Relaxed structures from a DFT study of one impact of a neutral 15 eV Ar atom on a rearranged form of amorphous Si3N4 with NH2 and NH; incident along the normal, aimed at a point 0.1 Å from the middle of the widest gap between the top atoms, on a line that passes 1.87 Å from H 2.1 Å below the top and 0.54 Å from N 3.1 Å below the top

They can include metastable forms, forms that only their symmetry keeps from distorting, and reference structures, such as a clean host or a free molecule. Many lattices were held, and may come from another functional. Learned potentials proposed many of the starting structures, and made any amorphous part.

A slab (56 H, 92 N and 62 Si atoms), relaxed in PBEsol with the first 54 atoms held:
210
Lattice="-10.1355 10.8538 0 -11.3213 -10.8538 0 0 0 24.2" pbc="T T F"
H -9.133 -6.306 2
H -8.54 4.547 2
H -11.556 -6.593 2.169
H -15.703 2.331 2.18
H -4.975 2.331 2.18
H -10.963 4.261 2.169
H -18.052 -3.519 2.398
H -7.324 -3.519 2.398
H -15.069 -2.802 2.417
H -4.34 -2.802 2.417
H -17.973 2.948 2.589
H -7.245 2.948 2.589
H -15.792 -0.397 2.727
H -5.063 -0.397 2.727
H -16.229 4.859 2.786
H -5.5 4.859 2.786
Si -10.314 -6.276 2.898
Si -9.721 4.578 2.898
H -9.366 -2.286 3.009
H -8.773 8.568 3.009
H -11.715 -9.051 3.179
H -11.122 1.802 3.179
N -7.587 -3.935 3.282
N -6.995 6.919 3.282
N -13.239 -4.598 3.483
H -19.083 -0.472 3.474
H -8.355 -0.472 3.474
Si -16.265 1.868 3.478
Si -5.536 1.868 3.478
N -17.746 2.662 3.536
N -7.018 2.662 3.536
N -12.646 6.255 3.483
H -10.863 -1.938 3.608
N -15.983 0.144 3.553
N -5.254 0.144 3.553
H -12.725 0.884 3.606
H -1.996 0.884 3.606
H -10.27 8.916 3.608
N -10.362 -4.662 3.706
Si -14.621 -3.364 3.714
Si -3.893 -3.364 3.714
N -9.769 6.191 3.706
N -13.318 0.096 3.828
N -2.59 0.096 3.828
Si -6.53 -5.104 3.882
Si -9.091 -3.468 3.867
Si -5.938 5.75 3.882
Si -8.498 7.385 3.867
N -11.715 -2.3 4.019
N -11.122 8.554 4.019
N -10.128 -7.307 4.276
N -9.535 3.546 4.276
N -18.792 -0.411 4.433
N -8.064 -0.411 4.433
Si -11.821 -3.996 4.285
Si -11.228 6.858 4.285
Si -11.452 -8.448 4.546
Si -10.859 2.406 4.546
N -15.874 -4.252 4.555
N -5.146 -4.252 4.555
Si -14.772 0.457 4.68
Si -4.044 0.457 4.68
N -12.945 -7.532 4.818
Si -8.442 -7.419 4.792
Si -13.339 -5.817 4.842
N -14.247 -2.102 4.81
N -3.519 -2.102 4.81
Si -12.756 -1.185 4.831
Si -2.027 -1.185 4.831
N -15.089 2.162 4.812
N -4.361 2.162 4.812
N -12.352 3.322 4.818
Si -7.849 3.435 4.792
Si -12.746 5.037 4.842
N -7.458 -5.987 5.093
N -6.865 4.867 5.093
N -10.851 -9.766 5.603
N -8.948 -3.035 5.567
Si -18.577 -1.612 5.646
Si -7.849 -1.612 5.646
Si -19.254 0.783 5.626
Si -8.525 0.783 5.626
N -10.258 1.088 5.603
N -8.355 7.819 5.567
Si -13.875 3.004 5.72
Si -3.147 3.004 5.72
N -12.265 -4.828 5.759
N -11.672 6.025 5.759
N -14.716 -6.13 5.913
N -14.123 4.724 5.913
N -17.035 -2.195 6.022
N -6.307 -2.195 6.022
N -18.425 2.253 6.019
N -7.697 2.253 6.019
Si -15.37 -1.835 6.099
Si -4.642 -1.835 6.099
Si -15.551 -4.636 6.252
N -15.05 -0.13 6.329
N -4.321 -0.13 6.329
Si -14.958 6.218 6.252
N -12.438 -0.469 6.436
N -1.709 -0.469 6.436
Si -7.344 -5.803 6.82
N -18.775 -0.343 6.84
N -8.047 -0.343 6.84
Si -6.751 5.051 6.82
Si -10.912 0.134 6.989
Si -0.183 0.134 6.989
Si -9.334 -3.845 7.123
N -14.933 -3.185 7.14
N -4.204 -3.185 7.14
N -13.335 2.109 7.138
N -2.607 2.109 7.138
Si -8.741 7.008 7.123
N -8.965 -5.57 7.329
N -16.963 -4.605 7.274
N -6.235 -4.605 7.274
Si -13.696 0.37 7.302
Si -2.967 0.37 7.302
N -8.372 5.284 7.329
Si -12.072 -5.159 7.424
Si -11.479 5.695 7.424
Si -17.305 -2.93 7.629
Si -6.577 -2.93 7.629
H -16.164 0.957 7.562
H -5.435 0.957 7.562
N -16.767 3.701 7.558
N -6.039 3.701 7.558
N -11.525 -6.797 7.729
Si -17.852 2.42 7.66
Si -7.123 2.42 7.66
N -10.932 4.057 7.729
N -10.917 -3.942 7.822
N -10.362 -1.292 7.771
N -10.324 6.912 7.822
N -9.769 9.562 7.771
Si -12.554 -8.176 8.158
N -8.243 -2.917 8.159
Si -11.962 2.678 8.158
N -7.65 7.936 8.159
N -11.522 -9.578 8.325
Si -17.86 -0.222 8.322
Si -7.132 -0.222 8.322
N -16.888 1.16 8.297
N -6.16 1.16 8.297
N -10.929 1.276 8.325
Si -9.904 -6.636 8.399
H -16.178 3.905 8.371
H -5.449 3.905 8.371
Si -9.311 4.218 8.399
N -13.434 -4.967 8.491
N -12.841 5.887 8.491
Si -11.288 -2.471 8.614
Si -10.695 8.383 8.614
N -9.116 -8.176 8.652
Si -14.116 -3.416 8.652
N -16.901 -1.61 8.698
N -6.173 -1.61 8.698
N -8.523 2.678 8.652
Si -13.523 7.437 8.652
N -12.892 -2.23 8.821
N -12.299 8.623 8.821
H -15.923 -1.327 8.852
H -5.194 -1.327 8.852
Si -19.868 -1.597 8.963
Si -9.14 -1.597 8.963
N -14.09 0.085 8.985
N -3.362 0.085 8.985
H -13.646 -5.821 9.057
H -13.053 5.033 9.057
H -14.741 0.81 9.33
H -4.013 0.81 9.33
Si -10.065 -9.495 9.354
Si -9.473 1.359 9.354
N -19.172 -0.084 9.457
N -8.444 -0.084 9.457
N -13.296 -7.642 9.639
N -12.703 3.212 9.639
N -10.127 -6.08 10.041
N -10.289 -2.28 10.041
Si -13.759 -1.306 9.976
Si -3.03 -1.306 9.976
N -9.534 4.774 10.041
N -9.696 8.573 10.041
H -10.584 -5.161 10.118
N -14.821 -2.716 10.097
N -4.093 -2.716 10.097
H -13.333 2.531 10.085
H -2.604 2.531 10.085
H -9.991 5.693 10.118
H -12.601 -7.333 10.336
H -12.008 3.521 10.336
H -15.796 -2.74 10.411
H -5.067 -2.74 10.411
H -9.259 -6.066 10.594
H -8.667 4.788 10.594
H -10.082 -3.014 10.724
H -9.489 7.84 10.724
N -10.559 -9.154 10.972
N -9.966 1.7 10.972
H -10.594 -8.146 11.191
H -10.001 2.708 11.191
N -13.228 -0.751 11.49
N -2.5 -0.751 11.49
H -12.494 -0.029 11.492
H -1.766 -0.029 11.492
H -20.122 1.214 11.673
H -9.394 1.214 11.673
H -13.065 -1.44 12.229
H -2.336 -1.44 12.229

A slab (56 H, 92 N and 62 Si atoms), relaxed in RPBE with the first 54 atoms held:
210
Lattice="-10.1355 10.8538 0 -11.3213 -10.8538 0 0 0 24.2" pbc="T T F"
H -9.133 -6.306 2
H -8.54 4.547 2
H -11.556 -6.593 2.169
H -15.703 2.331 2.18
H -4.975 2.331 2.18
H -10.963 4.261 2.169
H -18.052 -3.519 2.398
H -7.324 -3.519 2.398
H -15.069 -2.802 2.417
H -4.34 -2.802 2.417
H -17.973 2.948 2.589
H -7.245 2.948 2.589
H -15.792 -0.397 2.727
H -5.063 -0.397 2.727
H -16.229 4.859 2.786
H -5.5 4.859 2.786
Si -10.314 -6.276 2.898
Si -9.721 4.578 2.898
H -9.366 -2.286 3.009
H -8.773 8.568 3.009
H -11.715 -9.051 3.179
H -11.122 1.802 3.179
N -7.587 -3.935 3.282
N -6.995 6.919 3.282
N -13.239 -4.598 3.483
H -19.083 -0.472 3.474
H -8.355 -0.472 3.474
Si -16.265 1.868 3.478
Si -5.536 1.868 3.478
N -17.746 2.662 3.536
N -7.018 2.662 3.536
N -12.646 6.255 3.483
H -10.863 -1.938 3.608
N -15.983 0.144 3.553
N -5.254 0.144 3.553
H -12.725 0.884 3.606
H -1.996 0.884 3.606
H -10.27 8.916 3.608
N -10.362 -4.662 3.706
Si -14.621 -3.364 3.714
Si -3.893 -3.364 3.714
N -9.769 6.191 3.706
N -13.318 0.096 3.828
N -2.59 0.096 3.828
Si -6.53 -5.104 3.882
Si -9.091 -3.468 3.867
Si -5.938 5.75 3.882
Si -8.498 7.385 3.867
N -11.715 -2.3 4.019
N -11.122 8.554 4.019
N -10.128 -7.307 4.276
N -9.535 3.546 4.276
N -18.792 -0.411 4.433
N -8.064 -0.411 4.433
Si -11.822 -4 4.303
Si -11.229 6.854 4.303
Si -11.458 -8.458 4.549
Si -10.865 2.396 4.549
N -15.875 -4.252 4.57
N -5.147 -4.252 4.57
Si -14.776 0.457 4.698
Si -4.048 0.457 4.698
N -12.956 -7.545 4.834
Si -8.439 -7.42 4.808
N -14.252 -2.099 4.821
N -3.524 -2.099 4.821
Si -12.752 -1.18 4.85
Si -2.023 -1.18 4.85
N -15.098 2.166 4.831
N -4.37 2.166 4.831
N -12.363 3.309 4.834
Si -7.846 3.433 4.808
Si -13.346 -5.822 4.863
Si -12.753 5.032 4.863
N -7.458 -5.98 5.12
N -6.865 4.873 5.12
N -10.873 -9.77 5.64
N -8.966 -3.032 5.589
Si -19.27 0.784 5.646
Si -8.542 0.784 5.646
N -10.28 1.084 5.64
N -8.373 7.822 5.589
Si -18.584 -1.61 5.663
Si -7.855 -1.61 5.663
N -12.265 -4.833 5.791
Si -13.884 3 5.761
Si -3.155 3 5.761
N -11.672 6.02 5.791
N -14.72 -6.129 5.949
N -14.127 4.725 5.949
N -17.04 -2.194 6.058
N -6.312 -2.194 6.058
Si -15.365 -1.838 6.132
Si -4.636 -1.838 6.132
N -18.437 2.261 6.056
N -7.709 2.261 6.056
Si -15.548 -4.624 6.288
Si -14.955 6.23 6.288
N -15.063 -0.125 6.36
N -4.334 -0.125 6.36
N -12.447 -0.48 6.488
N -1.718 -0.48 6.488
Si -7.355 -5.789 6.862
N -18.8 -0.342 6.869
N -8.071 -0.342 6.869
Si -6.762 5.065 6.862
Si -10.924 0.14 7.068
Si -0.195 0.14 7.068
Si -9.367 -3.828 7.172
N -14.894 -3.172 7.183
N -4.166 -3.172 7.183
N -13.363 2.119 7.212
N -2.634 2.119 7.212
Si -8.774 7.026 7.172
N -16.959 -4.595 7.329
N -6.23 -4.595 7.329
N -8.985 -5.557 7.38
Si -13.716 0.364 7.36
Si -2.987 0.364 7.36
N -8.392 5.297 7.381
Si -12.109 -5.15 7.482
Si -11.516 5.704 7.482
N -16.773 3.712 7.617
N -6.045 3.712 7.617
Si -17.333 -2.92 7.678
Si -6.605 -2.92 7.678
H -16.183 1.005 7.666
H -5.454 1.005 7.666
Si -17.878 2.439 7.716
Si -7.15 2.439 7.716
N -11.554 -6.782 7.842
N -10.962 4.072 7.842
N -10.957 -3.92 7.883
N -10.395 -1.282 7.894
N -10.364 6.934 7.883
N -9.802 9.572 7.894
N -8.267 -2.921 8.231
N -7.674 7.932 8.231
Si -12.593 -8.168 8.27
Si -12 2.686 8.27
N -11.54 -9.567 8.422
Si -17.887 -0.216 8.369
Si -7.159 -0.216 8.369
N -16.919 1.177 8.378
N -6.19 1.177 8.378
N -10.947 1.287 8.422
Si -9.918 -6.606 8.496
H -16.238 3.934 8.459
H -5.509 3.934 8.459
Si -9.325 4.248 8.496
N -13.488 -4.977 8.55
N -12.895 5.877 8.55
N -9.131 -8.157 8.736
Si -11.311 -2.473 8.745
N -8.538 2.697 8.736
Si -10.718 8.381 8.745
Si -14.158 -3.421 8.751
N -16.919 -1.605 8.759
N -6.191 -1.605 8.759
Si -13.565 7.433 8.751
H -15.948 -1.3 8.86
H -5.22 -1.3 8.86
N -12.915 -2.256 9.02
N -12.322 8.598 9.02
Si -19.882 -1.603 9.072
Si -9.153 -1.603 9.072
N -14.121 0.068 9.062
N -3.392 0.068 9.062
H -13.66 -5.793 9.162
H -13.067 5.061 9.162
H -14.756 0.801 9.403
H -4.027 0.801 9.403
Si -10.074 -9.484 9.458
N -19.174 -0.081 9.54
N -8.445 -0.081 9.54
Si -9.481 1.37 9.458
N -13.375 -7.672 9.764
N -12.782 3.182 9.764
Si -13.851 -1.314 10.115
Si -3.122 -1.314 10.115
H -13.453 2.509 10.147
H -2.725 2.509 10.147
N -10.088 -6.052 10.16
N -14.898 -2.762 10.216
N -4.169 -2.762 10.216
N -10.285 -2.295 10.177
N -9.495 4.802 10.16
N -9.692 8.559 10.176
H -10.565 -5.156 10.288
H -9.972 5.698 10.288
H -12.717 -7.426 10.513
H -15.885 -2.777 10.476
H -5.156 -2.777 10.476
H -12.125 3.428 10.513
H -9.205 -6.032 10.684
H -8.613 4.822 10.684
H -10.051 -3.052 10.821
H -9.458 7.802 10.821
N -10.54 -9.177 11.11
N -9.947 1.677 11.11
H -10.553 -8.184 11.369
H -9.96 2.67 11.369
N -13.477 -0.709 11.674
N -2.749 -0.709 11.674
H -12.762 0.02 11.751
H -2.033 0.02 11.751
H -20.09 1.165 11.777
H -9.361 1.165 11.777
H -13.401 -1.377 12.444
H -2.672 -1.376 12.444

A slab after an impact (56 H, 92 N and 62 Si atoms), relaxed in RPBE with the first 54 atoms held:
210
Lattice="-10.1355 10.8538 0 -11.3213 -10.8538 0 0 0 24.2" pbc="T T F"
H -9.133 -6.306 2
H -8.54 4.547 2
H -11.556 -6.593 2.169
H -15.703 2.331 2.18
H -4.975 2.331 2.18
H -10.963 4.261 2.169
H -18.052 -3.519 2.398
H -7.324 -3.519 2.398
H -15.069 -2.802 2.417
H -4.34 -2.802 2.417
H -17.973 2.948 2.589
H -7.245 2.948 2.589
H -15.792 -0.397 2.727
H -5.063 -0.397 2.727
H -16.229 4.859 2.786
H -5.5 4.859 2.786
Si -10.314 -6.276 2.898
Si -9.721 4.578 2.898
H -9.366 -2.286 3.009
H -8.773 8.568 3.009
H -11.715 -9.051 3.179
H -11.122 1.802 3.179
N -7.587 -3.935 3.282
N -6.995 6.919 3.282
N -13.239 -4.598 3.483
H -19.083 -0.472 3.474
H -8.355 -0.472 3.474
Si -16.265 1.868 3.478
Si -5.536 1.868 3.478
N -17.746 2.662 3.536
N -7.018 2.662 3.536
N -12.646 6.255 3.483
H -10.863 -1.938 3.608
N -15.983 0.144 3.553
N -5.254 0.144 3.553
H -12.725 0.884 3.606
H -1.996 0.884 3.606
H -10.27 8.916 3.608
N -10.362 -4.662 3.706
Si -14.621 -3.364 3.714
Si -3.893 -3.364 3.714
N -9.769 6.191 3.706
N -13.318 0.096 3.828
N -2.59 0.096 3.828
Si -6.53 -5.104 3.882
Si -9.091 -3.468 3.867
Si -5.938 5.75 3.882
Si -8.498 7.385 3.867
N -11.715 -2.3 4.019
N -11.122 8.554 4.019
N -10.128 -7.307 4.276
N -9.535 3.546 4.276
N -18.792 -0.411 4.433
N -8.064 -0.411 4.433
Si -11.821 -4 4.304
Si -11.228 6.853 4.304
Si -11.459 -8.459 4.55
N -5.148 -4.25 4.57
N -15.877 -4.25 4.57
Si -10.866 2.395 4.55
Si -14.777 0.456 4.698
Si -4.048 0.455 4.698
N -12.957 -7.549 4.836
Si -8.439 -7.42 4.807
N -14.253 -2.097 4.818
N -3.525 -2.098 4.821
Si -12.752 -1.18 4.85
Si -2.024 -1.18 4.85
N -15.1 2.165 4.833
N -4.372 2.164 4.833
N -12.364 3.305 4.838
Si -7.846 3.433 4.808
Si -13.345 -5.825 4.862
Si -12.753 5.029 4.864
N -7.458 -5.98 5.12
N -6.864 4.873 5.119
N -10.876 -9.773 5.639
N -8.967 -3.032 5.59
Si -19.273 0.783 5.646
Si -8.545 0.782 5.647
N -10.283 1.081 5.64
N -8.373 7.823 5.589
Si -18.584 -1.609 5.663
Si -7.856 -1.61 5.663
N -12.261 -4.842 5.791
Si -13.886 2.998 5.766
Si -3.157 2.998 5.763
N -11.667 6.011 5.792
N -14.722 -6.131 5.943
N -14.13 4.722 5.946
N -17.041 -2.194 6.06
N -6.313 -2.195 6.063
Si -15.364 -1.841 6.131
Si -4.636 -1.842 6.134
N -18.44 2.26 6.054
N -7.712 2.26 6.056
Si -15.547 -4.625 6.288
Si -14.956 6.228 6.288
N -15.065 -0.126 6.361
N -4.338 -0.127 6.361
N -12.45 -0.482 6.491
N -1.722 -0.48 6.49
Si -7.356 -5.786 6.861
N -18.806 -0.343 6.87
N -8.076 -0.345 6.87
Si -6.761 5.067 6.86
Si -10.926 0.136 7.068
Si -0.197 0.139 7.069
Si -9.374 -3.826 7.173
N -14.884 -3.176 7.177
N -4.157 -3.178 7.179
N -13.367 2.116 7.22
N -2.64 2.117 7.218
Si -8.778 7.027 7.171
N -16.958 -4.593 7.33
N -6.232 -4.592 7.33
N -8.987 -5.555 7.376
Si -13.72 0.359 7.364
Si -2.992 0.36 7.364
N -8.391 5.3 7.373
Si -12.11 -5.158 7.483
Si -11.515 5.697 7.485
H -16.192 0.995 7.647
H -5.464 0.993 7.646
N -16.774 3.714 7.612
N -6.043 3.714 7.613
Si -17.339 -2.919 7.679
Si -6.614 -2.919 7.682
Si -17.878 2.439 7.713
Si -7.148 2.44 7.714
N -11.553 -6.786 7.855
N -10.964 -3.922 7.888
N -10.404 -1.288 7.894
N -10.957 4.069 7.863
N -10.368 6.934 7.883
N -9.807 9.568 7.893
N -8.274 -2.922 8.234
N -7.677 7.932 8.233
Si -12.597 -8.174 8.277
Si -12.001 2.678 8.282
N -11.538 -9.57 8.422
Si -17.893 -0.215 8.37
Si -7.166 -0.214 8.372
N -16.918 1.174 8.369
N -6.189 1.173 8.369
N -10.943 1.281 8.421
Si -9.914 -6.601 8.498
N -13.502 -4.997 8.539
H -16.238 3.936 8.453
H -5.504 3.934 8.453
Si -9.317 4.259 8.501
N -12.902 5.861 8.546
N -9.126 -8.153 8.735
Si -14.162 -3.438 8.75
N -8.529 2.706 8.74
Si -10.722 8.379 8.749
Si -11.317 -2.476 8.754
N -16.924 -1.603 8.759
N -6.199 -1.604 8.763
H -15.953 -1.29 8.846
Si -13.566 7.419 8.751
H -5.226 -1.302 8.863
N -12.325 8.583 9.039
N -12.92 -2.276 9.053
Si -19.886 -1.601 9.072
Si -9.16 -1.599 9.071
N -14.134 0.046 9.063
N -3.403 0.052 9.064
H -13.63 -5.797 9.185
H -13.03 5.061 9.193
H -14.774 0.777 9.401
H -4.046 0.78 9.401
Si -10.073 -9.474 9.457
N -19.18 -0.078 9.542
N -8.455 -0.075 9.541
Si -9.477 1.388 9.455
N -13.385 -7.691 9.773
N -12.787 3.16 9.779
Si -13.886 -1.337 10.123
Si -3.14 -1.331 10.121
H -13.548 2.54 10.072
H -2.813 2.534 10.078
N -10.063 -6.033 10.16
N -14.923 -2.792 10.207
N -4.181 -2.782 10.211
N -10.287 -2.287 10.182
N -9.444 4.844 10.157
N -9.694 8.563 10.178
H -10.589 -5.164 10.286
H -10.004 5.691 10.283
H -15.917 -2.801 10.442
H -5.172 -2.794 10.46
H -12.735 -7.584 10.561
H -9.165 -5.939 10.649
H -12.127 3.226 10.565
H -8.536 4.991 10.615
H -10.052 -3.043 10.829
H -9.464 7.81 10.829
N -10.549 -9.111 11.095
N -9.968 1.79 11.077
H -10.425 -8.123 11.348
H -9.682 2.726 11.387
N -13.582 -0.731 11.695
N -2.797 -0.724 11.686
H -12.932 0.047 11.825
H -2.125 0.041 11.78
H -9.726 1.091 11.786
H -20.217 1.152 11.79
H -13.552 -1.384 12.481
H -2.714 -1.385 12.461
